Relaxed crystal structures

ScV2O6 (C2/m), relaxed in r2SCAN+U:
{"group": "C2/m", "cell": {"a": 6.828, "b": 6.367, "c": 8.968, "beta": 90.36}, "sites": [["Sc", "2a", 0, 0, 0], ["Sc", "2d", 0, 0.5, 0.5], ["V", "4i", 0.0458, 0, 0.3326], ["V", "4i", 0.4507, 0, 0.8354], ["O", "4g", 0, 0.3166, 0], ["O", "4i", 0.1856, 0, 0.4917], ["O", "4i", 0.1962, 0, 0.1847], ["O", "4i", 0.2007, 0, 0.8228], ["O", "8j", 0.0001, 0.29, 0.6775]]}
